Relaxed surfaces of RbVN2 (Pbca)

Miller indices refer to the conventional cell with roughly a = 5.7 Å, b = 11.4 Å, c = 16.2 Å. A slab's termination, or an adsorbate's site, needn't be the most stable one. Unless it was free, the lattice is the bulk crystal's, which may come from another functional.

A (031) slab (96 N, 48 Rb and 48 V atoms), relaxed in r2SCAN+rVV10 with the first 76 atoms held:
192
Lattice="5.7235 0 0 0 50.0404 0 0 0 26.7952" pbc="T T F"
Rb 4.294 3.638 11.333
Rb 1.261 16.142 11.265
Rb 4.294 28.641 11.262
Rb 1.601 41.176 11.326
N 1.6 46.557 11.35
N 4.051 34.035 11.367
Rb 1.429 1.674 11.722
N 4.124 8.795 11.706
Rb 4.122 14.175 11.73
N 1.672 21.317 11.689
Rb 1.429 26.711 11.794
Rb 4.463 39.21 11.791
N 5.433 11.379 12.197
V 1.305 12.19 12.171
V 4.294 49.721 12.2
N 2.661 23.989 12.319
V 4.294 24.715 12.261
N 0.291 35.973 12.298
V 1.557 37.238 12.287
N 4.124 17.289 12.356
N 1.19 29.817 12.365
N 5.523 23.429 12.451
N 2.661 49.046 12.474
N 1.262 5.146 12.57
V 4.419 35.237 12.638
N 3.152 36.501 12.628
N 4.051 42.657 12.56
N 5.523 48.486 12.607
N 2.571 11.055 12.728
V 1.432 22.754 12.725
V 1.432 47.76 12.664
V 4.167 10.244 12.755
Rb 1.601 33.264 13.134
Rb 4.291 45.764 13.131
N 4.534 1.117 13.236
Rb 1.261 8.259 13.195
N 1.262 13.639 13.219
Rb 4.291 20.76 13.203
Rb 1.433 18.796 13.592
N 4.462 25.918 13.576
Rb 4.463 31.298 13.6
N 1.19 38.44 13.559
Rb 4.122 6.292 13.661
Rb 1.433 43.834 13.664
V 1.557 29.313 14.041
V 4.291 16.803 14.07
N 3.152 28.502 14.067
V 4.291 41.838 14.131
N 2.571 3.056 14.168
V 1.305 4.32 14.157
N 4.462 34.411 14.225
N 0.201 41.111 14.188
N 1.672 46.94 14.235
N 0.201 16.128 14.344
N 3.063 40.552 14.321
N 4.534 9.74 14.43
N 1.6 22.268 14.44
V 4.167 2.319 14.508
N 5.433 3.584 14.497
V 1.43 14.842 14.534
N 3.063 15.568 14.476
V 4.419 27.367 14.624
N 0.291 28.178 14.598
V 1.43 39.877 14.595
Rb 1.261 0.347 15.004
Rb 4.294 12.846 15.001
N 4.051 18.24 15.106
Rb 1.601 25.381 15.065
N 1.6 30.762 15.089
Rb 4.294 37.883 15.073
N 1.672 5.522 15.429
N 4.124 43.04 15.445
Rb 1.429 10.916 15.534
Rb 4.463 23.415 15.531
Rb 1.429 35.919 15.462
Rb 4.122 48.421 15.469
Rb 1.262 17.979 7.98
Rb 4.424 5.248 8.117
Rb 4.24 30.266 8.087
N 4.115 24.514 8.242
N 1.455 37.041 8.213
Rb 1.326 42.638 8.211
N 0.524 1.378 8.379
N 5.321 27.216 8.369
V 4.165 15.315 8.499
V 1.208 27.79 8.467
N 2.479 39.843 8.476
N 3.368 2.449 8.636
V 1.627 2.762 8.601
N 2.442 14.925 8.588
Rb 4.232 36.247 8.572
V 4.139 40.27 8.581
N 4.19 33.164 8.707
N 1.342 45.786 8.666
Rb 4.246 46.08 8.748
N 5.306 13.968 8.796
V 4.583 1.171 8.931
N 4.201 8.36 8.872
Rb 1.363 8.642 8.93
V 1.302 13.599 8.948
N 1.247 20.822 8.913
N 5.201 38.979 8.898
Rb 1.21 23.875 9.049
V 4.086 25.933 9.039
N 2.331 26.627 9.015
V 1.293 38.443 9.027
N 4.537 16.649 9.448
N 1.321 29.31 9.359
Rb 1.534 48.742 9.473
Rb 4.195 11.196 9.566
Rb 4.102 21.863 9.634
N 1.154 3.941 9.742
Rb 1.397 34.421 9.651
N 4.447 41.659 9.651
V 1.42 45.167 10.216
V 4.277 32.622 10.269
N 2.849 44.016 10.321
N 4.444 0.314 10.404
N 2.84 6.353 10.432
N 0.036 6.584 10.433
V 4.212 7.595 10.355
N 1.662 12.786 10.401
N 2.622 18.778 10.376
V 1.304 20.104 10.396
N 0.166 31.775 10.522
N 2.967 31.355 10.634
N 5.644 44.151 10.587
V 4.154 18.048 10.732
N 5.412 19.239 10.695
V 1.422 30.576 10.716
V 1.35 5.531 10.815
N 4.547 25.607 10.774
N 1.625 38.148 10.791
V 4.269 43.111 10.794
N 4.099 1.409 16.004
N 1.176 13.95 16.021
V 4.373 34.026 15.98
V 1.455 46.487 16.001
V 4.302 8.981 16.079
N 0.312 20.318 16.101
V 1.57 21.509 16.063
N 2.757 8.201 16.161
N 0.08 45.446 16.209
N 5.558 7.782 16.274
V 4.419 19.453 16.399
N 3.102 20.779 16.419
N 4.061 26.771 16.394
V 1.512 31.962 16.44
N 5.688 32.973 16.362
N 2.884 33.204 16.363
N 1.28 39.242 16.391
V 1.446 6.935 16.526
N 2.874 45.582 16.475
V 4.303 44.431 16.579
Rb 4.327 5.136 17.145
N 4.569 35.616 17.054
N 1.277 47.938 17.144
Rb 1.621 17.694 17.161
Rb 1.528 28.361 17.229
N 1.187 22.908 17.347
Rb 4.19 40.855 17.322
N 4.403 10.247 17.436
Rb 4.514 15.682 17.746
V 4.431 1.114 17.768
N 3.393 12.93 17.78
V 1.637 13.624 17.756
V 4.422 25.958 17.847
N 0.523 0.578 17.897
N 4.476 18.735 17.883
Rb 4.361 30.915 17.865
N 1.523 31.196 17.923
V 1.141 38.386 17.864
N 0.417 25.589 17.999
Rb 1.478 43.518 18.047
N 1.534 6.393 18.088
N 4.381 43.811 18.13
Rb 1.491 3.309 18.224
N 3.281 24.632 18.207
V 4.096 36.795 18.194
N 2.356 37.108 18.16
V 1.584 49.327 18.214
V 4.516 11.767 18.328
V 1.558 24.242 18.296
N 3.244 49.754 18.32
N 0.402 12.341 18.427
N 5.2 38.179 18.417
N 4.269 2.516 18.583
N 1.608 15.043 18.554
Rb 4.397 46.96 18.585
Rb 1.484 9.291 18.708
Rb 1.3 34.309 18.678
Rb 4.462 21.578 18.815

A (130) slab (128 N, 64 Rb and 64 V atoms), relaxed in r2SCAN+rVV10 with the first 116 atoms held:
256
Lattice="16.2315 0 0 0 20.6814 0 0 0 30.2133" pbc="T T F"
N 6.225 1.798 12.07
N 10.299 12.042 12.343
N 1.891 12.539 12.339
N 0.219 10.155 12.368
N 14.049 1.982 12.531
N 0.219 0.297 12.692
V 3.05 5.119 12.687
Rb 7.115 5.125 12.684
V 11.166 5.087 12.741
Rb 15.231 5.081 12.744
N 8.335 9.909 12.735
Rb 9.116 15.424 12.745
V 13.181 15.425 12.739
Rb 1 15.463 12.682
V 5.066 15.462 12.689
N 5.933 8.223 12.897
N 8.335 0.051 13.059
N 10.007 18.348 13.089
N 2.183 18.845 13.085
N 12.461 6.169 13.333
N 14.341 8.408 13.358
Rb 5.068 11.337 13.39
Rb 13.184 11.302 13.443
V 1.014 11.39 13.392
V 7.101 1.259 13.532
V 9.13 11.323 13.491
N 3.77 16.42 13.466
Rb 11.163 1.244 13.632
V 15.217 1.192 13.631
Rb 3.048 1.279 13.58
N 12.461 16.843 13.557
N 1.891 4.174 13.665
N 3.77 6.413 13.69
N 14.049 14.418 13.938
N 6.225 14.915 13.934
N 7.897 12.531 13.964
N 10.299 4.358 14.126
N 7.897 2.673 14.287
Rb 1 7.501 14.279
V 5.066 7.495 14.282
Rb 9.116 7.457 14.339
V 13.181 7.462 14.336
N 16.013 12.285 14.331
V 3.05 17.838 14.284
Rb 7.115 17.839 14.277
V 11.166 17.801 14.334
Rb 15.231 17.8 14.341
N 2.183 10.599 14.492
N 14.341 0.043 14.684
N 5.933 0.54 14.68
N 16.013 2.427 14.655
N 11.886 8.545 14.928
N 10.007 10.784 14.953
Rb 3.048 13.713 14.986
Rb 11.163 13.678 15.038
V 7.101 13.766 14.987
V 1.014 3.635 15.127
V 15.217 13.699 15.086
N 4.346 18.796 15.061
V 9.13 3.568 15.227
Rb 13.184 3.62 15.228
Rb 5.068 3.655 15.175
N 11.886 19.219 15.152
N 6.225 6.55 15.26
N 4.346 8.789 15.285
N 10.299 16.794 15.533
N 1.891 17.291 15.529
N 0.219 14.907 15.559
N 14.049 6.734 15.721
N 0.219 5.049 15.883
V 11.166 9.838 15.931
Rb 15.231 9.833 15.934
V 3.05 9.871 15.877
Rb 7.115 9.877 15.874
N 8.335 14.661 15.926
Rb 1 20.215 15.873
V 5.066 20.214 15.879
Rb 9.116 20.176 15.936
V 13.181 20.177 15.93
N 5.933 12.975 16.087
N 8.335 4.803 16.25
N 10.007 2.419 16.279
N 2.183 2.915 16.276
N 12.461 10.921 16.523
N 14.341 13.16 16.548
V 1.014 16.142 16.582
Rb 5.068 16.089 16.581
Rb 13.184 16.054 16.633
N 3.77 0.491 16.656
N 12.461 0.914 16.747
V 7.101 6.01 16.722
V 9.13 16.075 16.681
V 15.217 5.944 16.822
Rb 3.048 6.031 16.771
Rb 11.163 5.996 16.823
N 1.891 8.926 16.856
N 3.77 11.165 16.88
N 14.049 19.17 17.128
N 6.225 19.667 17.125
N 7.897 17.283 17.154
N 10.299 9.11 17.317
V 3.05 1.909 17.474
Rb 7.115 1.909 17.468
V 11.166 1.872 17.525
Rb 15.231 1.871 17.531
N 7.897 7.425 17.478
V 5.066 12.247 17.473
Rb 9.116 12.209 17.529
V 13.181 12.214 17.526
Rb 1 12.253 17.47
N 16.013 17.037 17.521
N 2.183 15.351 17.682
N 16.013 7.179 17.845
N 14.341 4.795 17.874
N 5.933 5.291 17.871
N 10.007 15.536 18.143
N 2.765 0.741 7.203
N 3.233 20.565 7.799
Rb 4.843 14.861 8.696
N 1.02 2.25 8.945
V 15.969 3.516 8.89
Rb 3.237 4.559 8.874
Rb 6.665 6.326 8.948
N 6.929 12.756 8.939
N 9.498 6.299 8.983
V 8.273 14.025 8.99
N 0.335 5.074 9.172
N 1.903 7.593 9.236
N 5.883 17.974 9.237
Rb 6.977 0.109 9.41
V 2.44 1.052 9.379
Rb 9.068 10.609 9.388
N 7.77 15.607 9.36
Rb 1.196 10.294 9.498
V 5.679 11.454 9.458
V 11.211 0.203 9.572
Rb 15.143 0.194 9.55
N 11.235 8.653 9.779
V 12.449 9.918 9.766
N 6.134 3.664 9.927
N 4.121 11.993 9.899
N 3.785 1.832 10.031
N 14.556 3.21 9.959
N 9.695 13.598 9.982
Rb 9.388 3.554 10.147
Rb 13.283 6.295 10.061
N 2.181 14.259 10.096
V 0.998 6.592 10.161
N 11.899 11.581 10.162
Rb 10.788 16.816 10.166
V 6.917 17.18 10.221
N 12.318 1.269 10.283
V 9.783 7.234 10.262
Rb 3.106 17.252 10.365
V 15.21 17.161 10.46
N 1.893 20.417 10.529
N 6.297 10.251 10.582
N 13.865 9.573 10.696
N 8.105 7.951 10.778
N 10.27 20.154 10.751
V 5.17 2.838 10.988
V 11.043 12.938 11.047
V 3.026 13.194 11.024
V 13.234 2.655 11.11
N 15.921 7.565 11.096
Rb 15.207 13.038 11.084
N 7.958 18.477 11.124
N 16.042 18.407 11.269
N 2.11 5.859 11.4
N 14.45 16.102 11.541
N 5.905 16.441 11.496
Rb 0.966 2.783 11.614
Rb 3.323 8.689 11.62
Rb 7.025 13.257 11.606
N 12.079 3.845 11.685
N 10.169 6.078 11.674
V 7.133 9.027 11.747
N 12.043 14.325 11.831
V 15.192 8.925 11.878
N 4.329 14.065 11.938
V 1.071 19.654 11.915
V 9.075 19.449 12.033
Rb 5.038 19.603 11.985
N 4.259 3.999 12.06
Rb 13.074 19.494 12.153
Rb 11.084 9.027 12.425
Rb 5.148 8.307 17.788
Rb 3.158 18.522 18.061
N 11.972 13.334 18.153
Rb 11.193 18.412 18.228
V 7.156 18.566 18.181
N 11.902 3.268 18.276
V 1.04 8.409 18.335
V 15.16 18.361 18.298
N 4.188 3.009 18.382
V 9.099 8.307 18.466
N 6.062 11.256 18.539
N 4.153 13.489 18.528
Rb 9.206 4.077 18.607
Rb 12.909 8.645 18.593
Rb 15.266 14.55 18.599
N 10.327 0.892 18.717
N 1.781 1.232 18.672
N 14.122 11.474 18.814
N 0.19 19.608 18.945
Rb 1.025 4.296 19.129
N 0.31 9.769 19.117
V 2.997 14.679 19.104
N 8.274 19.538 19.09
V 13.206 4.14 19.189
V 5.188 4.395 19.166
V 11.061 14.496 19.225
N 8.126 9.383 19.435
N 2.367 7.76 19.518
N 5.962 17.861 19.463
N 9.934 7.083 19.631
N 14.339 17.598 19.684
Rb 13.125 0.082 19.849
V 1.021 0.173 19.753
N 3.914 16.065 19.93
V 9.315 0.153 19.992
Rb 5.443 0.518 20.047
V 6.449 10.1 19.951
N 14.051 3.075 20.117
N 4.332 5.753 20.051
V 15.233 10.742 20.053
Rb 6.844 13.78 20.066
N 6.536 3.736 20.231
Rb 2.949 11.038 20.152
N 12.446 15.502 20.182
N 12.11 5.34 20.315
N 10.098 13.67 20.287
N 1.675 14.124 20.255
V 3.783 7.415 20.447
N 4.997 8.68 20.435
V 5.021 17.131 20.641
Rb 15.036 7.04 20.715
Rb 1.088 17.139 20.663
V 10.553 5.879 20.755
Rb 7.164 6.724 20.825
V 13.792 16.282 20.834
Rb 9.255 17.225 20.804
N 8.462 1.727 20.853
N 14.329 9.741 20.977
N 15.896 12.26 21.041
N 10.349 20.041 20.977
V 7.958 3.309 21.223
N 6.733 11.035 21.23
N 9.302 4.578 21.274
Rb 9.566 11.008 21.265
Rb 12.994 12.775 21.339
V 0.263 13.818 21.323
N 15.212 15.083 21.268
Rb 11.389 2.472 21.518
N 12.999 17.451 22.414
N 13.466 16.593 23.01

A (122) slab (96 N, 48 Rb and 48 V atoms), relaxed in r2SCAN+rVV10 with the first 80 atoms held:
192
Lattice="16.2458 0 0 8.0657 18.1505 0 0 0 28.2616" pbc="T T F"
V 7.195 7.689 11.877
V 15.316 7.688 11.878
Rb 23.247 16.732 11.947
N 14.372 6.174 12.008
Rb 19.259 7.637 11.987
N 12.289 11.238 12.089
N 10.395 15.199 12.109
N 15.97 1.587 12.262
N 8.57 2.023 12.368
N 5.965 6.561 12.521
N 20.317 10.523 12.541
Rb 13.347 14.124 12.643
N 18.235 15.586 12.621
Rb 9.359 5.029 12.682
V 5.179 4.978 12.791
V 13.3 4.977 12.792
V 9.165 14.072 12.753
V 17.29 14.073 12.751
Rb 17.242 4.921 12.899
N 18.409 12.69 12.924
Rb 21.23 14.016 12.859
N 20.426 17.474 13.048
N 8.418 8.027 13.139
N 9.946 12.537 13.23
N 6.401 3.765 13.277
N 16.302 7.92 13.354
N 11.963 17.321 13.354
N 14.286 3.657 13.491
V 7.332 2.279 13.634
Rb 7.147 11.333 13.646
Rb 15.267 11.332 13.648
V 11.28 11.392 13.559
N 6.24 0.863 13.709
Rb 3.164 2.233 13.695
Rb 11.289 2.234 13.693
V 19.225 11.312 13.719
V 15.277 2.199 13.794
N 10.587 9.798 13.988
N 3.949 5.138 14.079
N 12.355 5.78 14.082
N 16.218 14.163 14.18
N 8.378 14.805 14.182
N 17.986 10.145 14.274
V 9.348 8.631 14.543
V 13.296 17.744 14.467
N 14.267 0.93 14.552
Rb 5.181 8.61 14.615
Rb 13.306 8.611 14.613
Rb 9.163 17.71 14.567
Rb 17.284 17.709 14.569
V 21.241 17.664 14.627
V 17.293 8.551 14.703
N 14.287 16.286 14.77
N 16.61 2.622 14.908
N 12.271 12.024 14.908
N 18.627 7.407 15.031
N 22.172 16.178 14.985
N 20.156 11.916 15.123
N 8.147 2.469 15.214
N 10.164 7.253 15.338
Rb 7.343 5.927 15.403
Rb 11.331 15.022 15.363
V 3.162 5.871 15.509
V 11.283 5.87 15.51
V 7.149 14.965 15.471
V 15.273 14.966 15.469
N 10.339 4.357 15.64
Rb 15.226 5.819 15.619
Rb 19.214 14.914 15.579
N 8.257 9.421 15.721
N 6.362 13.382 15.741
N 20.003 17.92 15.894
N 4.537 0.206 16
N 18.178 4.744 16.153
N 16.284 8.705 16.173
Rb 5.326 3.211 16.314
Rb 9.315 12.307 16.275
N 14.202 13.769 16.253
V 13.257 12.255 16.383
V 21.378 12.254 16.385
Rb 13.018 6.438 7.89
N 16.038 6.564 8.045
Rb 15.202 9.538 8.176
Rb 6.917 9.687 8.4
N 9.705 8.745 8.527
N 18.011 8.668 8.473
V 18.669 10.232 8.615
N 15.654 13.707 8.59
V 10.328 10.381 8.683
N 12.545 3.826 8.834
V 17.25 7.002 9.041
N 17.48 11.416 9.023
Rb 12.227 0.892 9.109
V 9.307 7.084 9.194
N 9.002 11.65 9.216
Rb 4.821 7.084 9.329
N 10.507 5.918 9.438
N 18.555 5.6 9.451
N 11.851 10.345 9.452
N 20.182 10.128 9.645
V 15.991 12.647 9.742
N 7.914 1.134 9.81
Rb 11.616 13.663 9.801
V 11.363 4.199 9.933
Rb 7.407 3.992 9.988
Rb 15.16 4.306 9.954
V 7.666 12.628 10.029
Rb 19.348 13.583 9.953
N 10.188 2.841 10.058
V 2.978 4.187 10.135
Rb 15.863 16.295 10.105
N 14.417 11.652 10.188
N 7.979 7.014 10.373
N 6.202 11.773 10.466
N 16.536 7.423 10.633
N 20.448 16.101 10.678
N 12.42 16.461 10.688
V 9.262 1.429 10.772
N 1.812 2.999 10.764
V 13.265 10.535 10.793
Rb 5.347 1.021 10.944
V 5.041 10.414 11.033
N 18.353 18.094 10.966
V 0.973 1.441 11.057
N 4.34 4.485 11.202
N 1.967 0.1 11.29
N 6.21 9.11 11.329
N 16.416 13.604 11.257
N 14.189 9.07 11.425
N 8.019 13.653 11.367
Rb 9.306 10.156 11.495
Rb 17.206 10.22 11.455
N 12.14 4.446 11.571
Rb 11.628 7.598 11.718
V 11.237 16.787 11.773
V 19.343 16.798 11.753
V 9.23 3.145 16.509
V 17.336 3.156 16.488
Rb 16.946 12.345 16.543
N 16.433 15.497 16.691
Rb 11.367 9.723 16.806
Rb 19.267 9.787 16.767
N 14.384 10.873 16.836
N 4.308 6.29 16.894
N 6.118 10.833 16.933
N 2.295 1.693 16.971
N 12.157 6.339 17.005
N 7.987 15.458 17.059
V 3.288 0.351 17.204
V 7.286 9.529 17.229
Rb 15.16 0.772 17.317
N 10.22 1.849 17.296
V 11.246 0.363 17.49
V 15.308 9.408 17.469
N 10.515 16.944 17.497
N 16.154 3.482 17.574
N 8.125 3.842 17.583
N 12.037 12.52 17.628
N 6.126 8.17 17.796
N 20.595 12.929 17.889
N 14.156 8.292 18.074
V 9.349 15.756 18.127
Rb 12.71 3.648 18.156
V 4.661 7.315 18.232
N 18.385 17.103 18.203
Rb 9.225 6.36 18.308
Rb 13.413 15.638 18.307
V 17.21 15.744 18.329
Rb 21.166 15.951 18.274
N 12.594 0.658 18.451
Rb 16.957 6.28 18.46
V 12.582 7.296 18.519
N 8.392 9.815 18.616
N 16.722 9.598 18.809
N 18.066 14.025 18.824
N 10.018 14.343 18.81
Rb 7.506 12.859 18.933
N 19.571 8.293 19.045
V 19.266 12.859 19.067
Rb 8.28 0.9 19.152
N 11.093 8.527 19.239
V 11.323 12.942 19.221
N 16.029 16.117 19.428
V 18.245 9.562 19.578
V 9.904 9.711 19.646
N 12.919 6.236 19.671
N 18.868 11.198 19.734
N 10.562 11.275 19.789
Rb 5.41 10.256 19.862
Rb 13.372 10.405 20.085
N 12.536 13.379 20.216
Rb 15.555 13.505 20.372

A (122) slab (96 N, 48 Rb and 48 V atoms), relaxed in r2SCAN+rVV10 with the first 80 atoms held:
192
Lattice="16.2458 0 0 8.0657 18.1505 0 0 0 28.2616" pbc="T T F"
V 7.195 7.689 11.877
V 15.316 7.688 11.878
Rb 23.247 16.732 11.947
N 14.372 6.174 12.008
Rb 19.259 7.637 11.987
N 12.289 11.238 12.089
N 10.395 15.199 12.109
N 15.97 1.587 12.262
N 8.57 2.023 12.368
N 5.965 6.561 12.521
N 20.317 10.523 12.541
Rb 13.347 14.124 12.643
N 18.235 15.586 12.621
Rb 9.359 5.029 12.682
V 5.179 4.978 12.791
V 13.3 4.977 12.792
V 9.165 14.072 12.753
V 17.29 14.073 12.751
Rb 17.242 4.921 12.899
N 18.409 12.69 12.924
Rb 21.23 14.016 12.859
N 20.426 17.474 13.048
N 8.418 8.027 13.139
N 9.946 12.537 13.23
N 6.401 3.765 13.277
N 16.302 7.92 13.354
N 11.963 17.321 13.354
N 14.286 3.657 13.491
V 7.332 2.279 13.634
Rb 7.147 11.333 13.646
Rb 15.267 11.332 13.648
V 11.28 11.392 13.559
N 6.24 0.863 13.709
Rb 3.164 2.233 13.695
Rb 11.289 2.234 13.693
V 19.225 11.312 13.719
V 15.277 2.199 13.794
N 10.587 9.798 13.988
N 3.949 5.138 14.079
N 12.355 5.78 14.082
N 16.218 14.163 14.18
N 8.378 14.805 14.182
N 17.986 10.145 14.274
V 9.348 8.631 14.543
V 13.296 17.744 14.467
N 14.267 0.93 14.552
Rb 5.181 8.61 14.615
Rb 13.306 8.611 14.613
Rb 9.163 17.71 14.567
Rb 17.284 17.709 14.569
V 21.241 17.664 14.627
V 17.293 8.551 14.703
N 14.287 16.286 14.77
N 16.61 2.622 14.908
N 12.271 12.024 14.908
N 18.627 7.407 15.031
N 22.172 16.178 14.985
N 20.156 11.916 15.123
N 8.147 2.469 15.214
N 10.164 7.253 15.338
Rb 7.343 5.927 15.403
Rb 11.331 15.022 15.363
V 3.162 5.871 15.509
V 11.283 5.87 15.51
V 7.149 14.965 15.471
V 15.273 14.966 15.469
N 10.339 4.357 15.64
Rb 15.226 5.819 15.619
Rb 19.214 14.914 15.579
N 8.257 9.421 15.721
N 6.362 13.382 15.741
N 20.003 17.92 15.894
N 4.537 0.206 16
N 18.178 4.744 16.153
N 16.284 8.705 16.173
Rb 5.326 3.211 16.314
Rb 9.315 12.307 16.275
N 14.202 13.769 16.253
V 13.257 12.255 16.383
V 21.378 12.254 16.385
Rb 13.039 6.434 7.908
N 16.04 6.566 8.044
Rb 15.21 9.545 8.176
Rb 6.926 9.703 8.403
N 18.015 8.671 8.475
N 9.708 8.762 8.633
V 18.674 10.234 8.616
N 15.653 13.701 8.587
V 10.339 10.406 8.677
N 12.542 3.826 8.839
V 17.251 7.003 9.041
N 17.486 11.419 9.024
Rb 12.251 0.89 9.128
V 9.29 7.065 9.188
N 9.022 11.666 9.217
Rb 4.82 7.087 9.323
N 10.505 5.917 9.44
N 11.858 10.384 9.447
N 18.556 5.607 9.45
N 20.187 10.132 9.644
V 16 12.649 9.743
N 7.915 1.123 9.802
Rb 11.61 13.678 9.794
V 11.357 4.197 9.937
Rb 19.362 13.582 9.944
Rb 7.386 3.981 10.001
Rb 15.171 4.294 9.955
V 7.674 12.63 10.042
N 10.185 2.839 10.055
V 2.979 4.194 10.138
Rb 15.855 16.294 10.095
N 14.432 11.655 10.202
N 7.98 6.993 10.379
N 6.205 11.772 10.475
N 16.534 7.426 10.634
N 20.436 16.098 10.674
N 12.423 16.459 10.688
V 9.255 1.426 10.769
N 1.816 3.004 10.762
V 13.271 10.542 10.795
Rb 5.339 1.021 10.94
V 5.045 10.416 11.033
N 18.349 18.094 10.964
V 0.982 1.443 11.063
N 4.348 4.489 11.201
N 1.973 0.097 11.29
N 6.213 9.107 11.323
N 16.421 13.617 11.252
N 14.186 9.069 11.422
N 8.012 13.67 11.371
Rb 9.311 10.142 11.483
Rb 17.207 10.217 11.454
N 12.136 4.445 11.572
Rb 11.625 7.6 11.706
V 11.238 16.786 11.772
V 19.342 16.799 11.754
V 9.231 3.144 16.508
V 17.335 3.157 16.489
Rb 16.948 12.343 16.556
N 16.437 15.498 16.69
Rb 11.366 9.726 16.808
Rb 19.262 9.801 16.779
N 14.388 10.874 16.84
N 4.315 6.273 16.891
N 6.114 10.836 16.938
N 2.288 1.695 16.971
N 12.153 6.326 17.009
N 7.979 15.454 17.061
V 3.28 0.349 17.198
V 7.283 9.527 17.229
Rb 15.168 0.772 17.322
N 10.224 1.849 17.298
V 11.253 0.367 17.492
V 15.302 9.401 17.466
N 10.511 16.939 17.5
N 16.151 3.484 17.573
N 8.137 3.845 17.588
N 12.039 12.517 17.628
N 6.122 8.171 17.787
N 20.593 12.95 17.882
N 14.141 8.288 18.06
V 9.349 15.749 18.124
Rb 12.718 3.649 18.167
V 4.654 7.313 18.22
N 18.388 17.104 18.206
Rb 9.212 6.361 18.317
Rb 13.402 15.649 18.306
V 17.216 15.746 18.325
Rb 21.187 15.962 18.26
N 12.593 0.67 18.46
Rb 16.963 6.265 18.468
V 12.573 7.294 18.519
N 8.386 9.811 18.618
N 16.715 9.559 18.815
N 18.068 14.026 18.822
N 10.017 14.336 18.811
Rb 7.507 12.856 18.938
N 19.551 8.277 19.045
Rb 8.256 0.903 19.133
V 19.283 12.878 19.073
N 11.087 8.524 19.238
V 11.322 12.94 19.22
N 16.032 16.117 19.423
V 18.234 9.537 19.584
V 9.899 9.709 19.646
N 18.865 11.181 19.628
N 12.92 6.242 19.675
N 10.558 11.272 19.787
Rb 5.402 10.24 19.859
Rb 13.363 10.398 20.086
N 12.533 13.377 20.217
Rb 15.535 13.509 20.354
